Relaxed structures: LiZn2GaSe4

One point defect at a time was put into LiZn2GaSe4: Ga-on-Li antisite; Ga-on-Zn antisite; Se vacancy. The perfect cell has 40 atoms. Its lattice was held, and the atoms relaxed.

A neutral Ga-on-Li antisite in LiZn2GaSe4 (I-42m), 40-atom cell, relaxed in r2SCAN:
{"group": "I-4", "cell": {"a": 12.826, "c": 11.142}, "sites": [["Ga", "2a", 0, 0, 0], ["Ga", "2b", 0, 0, 0.5], ["Ga", "8g", 0.0982, 0.6941, 0.9995], ["Li", "8g", 0.104, 0.7025, 0.4986], ["Se", "8g", 0.0479, 0.3513, 0.6218], ["Se", "8g", 0.048, 0.3491, 0.1259], ["Se", "8g", 0.0485, 0.8545, 0.3749], ["Se", "8g", 0.056, 0.8302, 0.8604], ["Se", "8g", 0.2422, 0.7491, 0.1228], ["Zn", "2c", 0, 0.5, 0.25], ["Zn", "2d", 0, 0.5, 0.75], ["Zn", "8g", 0.1008, 0.2035, 0.2543], ["Zn", "8g", 0.1026, 0.203, 0.7453]]}

A neutral Ga-on-Li antisite in LiZn2GaSe4 (I-42m), 40-atom cell, relaxed in PBEsol:
{"group": "I-4", "cell": {"a": 12.745, "c": 11.107}, "sites": [["Ga", "2a", 0, 0, 0], ["Ga", "2b", 0, 0, 0.5], ["Ga", "8g", 0.0982, 0.6941, 0.9998], ["Li", "8g", 0.1039, 0.7025, 0.499], ["Se", "8g", 0.0472, 0.3509, 0.6224], ["Se", "8g", 0.0486, 0.8534, 0.375], ["Se", "8g", 0.0492, 0.3496, 0.126], ["Se", "8g", 0.0551, 0.8327, 0.8612], ["Se", "8g", 0.2433, 0.7494, 0.1234], ["Zn", "2c", 0, 0.5, 0.25], ["Zn", "2d", 0, 0.5, 0.75], ["Zn", "8g", 0.1005, 0.2036, 0.2541], ["Zn", "8g", 0.1029, 0.2027, 0.7451]]}

A neutral Ga-on-Zn antisite in LiZn2GaSe4 (I-42m), 40-atom cell, relaxed in r2SCAN:
{"group": "I-4", "cell": {"a": 12.826, "c": 11.142}, "sites": [["Ga", "2a", 0, 0, 0], ["Ga", "2d", 0, 0.5, 0.75], ["Ga", "8g", 0.1006, 0.7026, 0.4971], ["Li", "2b", 0, 0, 0.5], ["Li", "8g", 0.0997, 0.7005, 0.0024], ["Se", "8g", 0.0471, 0.3432, 0.6212], ["Se", "8g", 0.0498, 0.8538, 0.8766], ["Se", "8g", 0.0504, 0.8473, 0.3725], ["Se", "8g", 0.0552, 0.352, 0.1252], ["Se", "8g", 0.2454, 0.7482, 0.6249], ["Zn", "2c", 0, 0.5, 0.25], ["Zn", "8g", 0.0994, 0.1979, 0.7527], ["Zn", "8g", 0.1009, 0.2004, 0.2495]]}

A neutral Ga-on-Zn antisite in LiZn2GaSe4 (I-42m), 40-atom cell, relaxed in PBEsol:
{"group": "I-4", "cell": {"a": 12.745, "c": 11.107}, "sites": [["Ga", "2a", 0, 0, 0], ["Ga", "2d", 0, 0.5, 0.75], ["Ga", "8g", 0.1011, 0.7024, 0.4971], ["Li", "2b", 0, 0, 0.5], ["Li", "8g", 0.0994, 0.7004, 0.0019], ["Se", "8g", 0.0476, 0.344, 0.6221], ["Se", "8g", 0.0502, 0.853, 0.8763], ["Se", "8g", 0.0504, 0.8482, 0.3726], ["Se", "8g", 0.054, 0.3516, 0.1255], ["Se", "8g", 0.2466, 0.7489, 0.6248], ["Zn", "2c", 0, 0.5, 0.25], ["Zn", "8g", 0.0995, 0.198, 0.7531], ["Zn", "8g", 0.1006, 0.2003, 0.2498]]}

A neutral Se vacancy in LiZn2GaSe4 (I-42m), 40-atom cell, relaxed in r2SCAN:
39
Lattice="-8.604 2.868 5.571 8.604 -2.868 5.571 2.868 8.604 5.571" pbc="T T T"
Zn -0.032 2.857 2.878
Se -1.371 1.295 4.178
Se 1.417 4.312 4.244
Se 4.375 1.502 4.259
Li -2.813 2.835 5.519
Ga 5.763 -0.017 5.571
Ga 0.043 5.734 5.631
Li 2.851 8.576 5.6
Li 2.848 2.922 5.805
Se 1.3 1.169 6.752
Se 4.271 -1.392 6.882
Se 7.097 1.378 7.015
Se -1.399 4.343 6.975
Se -7.134 4.354 6.983
Se 1.388 7.158 7.061
Se 4.293 4.573 7.225
Zn -5.346 3.209 8.077
Zn 0.049 2.739 8.193
Zn 2.792 0.026 8.28
Zn -0.064 8.677 8.335
Zn 5.707 2.904 8.385
Zn -2.828 5.808 8.357
Zn 2.865 6.105 8.808
Se 4.229 1.444 9.726
Se -1.437 1.476 9.736
Se 1.445 4.218 9.691
Se -4.292 10.003 9.738
Se 7.252 4.249 9.774
Se -1.508 7.268 9.798
Ga 2.917 8.06 10.71
Ga 2.846 2.877 11.095
Li -0.057 5.664 11.134
Li 5.688 5.724 11.052
Ga -2.946 8.638 11.197
Se 4.243 4.274 12.5
Se 1.431 7.125 12.499
Se -1.425 9.986 12.56
Zn 2.813 5.725 13.925
Zn 0.08 8.551 13.937

A neutral Se vacancy in LiZn2GaSe4 (I-42m), 40-atom cell, relaxed in PBEsol:
39
Lattice="-8.5495 2.8498 5.5535 8.5495 -2.8498 5.5535 2.8498 8.5495 5.5535" pbc="T T T"
Zn -0.028 2.839 2.874
Se -1.36 1.282 4.17
Se 1.421 4.275 4.235
Se 4.337 1.511 4.256
Li -2.79 2.818 5.5
Ga 5.725 -0.019 5.556
Ga 0.046 5.702 5.619
Li 2.834 8.519 5.585
Li 2.832 2.91 5.814
Se 1.289 1.154 6.72
Se 4.227 -1.404 6.851
Se 7.062 1.375 7.002
Se -7.099 4.32 6.965
Se -1.399 4.31 6.958
Se 1.395 7.12 7.055
Se 4.26 4.547 7.22
Zn -5.308 3.192 8.058
Zn 2.781 0.022 8.248
Zn 0.049 2.717 8.159
Zn -2.813 5.774 8.331
Zn -0.068 8.626 8.308
Zn 5.677 2.886 8.367
Zn 2.859 6.059 8.787
Se 1.432 4.19 9.648
Se 4.212 1.421 9.69
Se -1.415 1.46 9.702
Se -4.273 9.949 9.699
Se 7.195 4.239 9.753
Se -1.487 7.217 9.768
Ga 2.906 7.994 10.679
Li 5.584 5.743 10.949
Ga 2.832 2.855 11.063
Li -0.056 5.616 11.089
Ga -2.928 8.587 11.162
Se 4.233 4.262 12.454
Se 1.413 7.067 12.457
Se -1.399 9.928 12.52
Zn 2.798 5.68 13.879
Zn 0.08 8.493 13.897
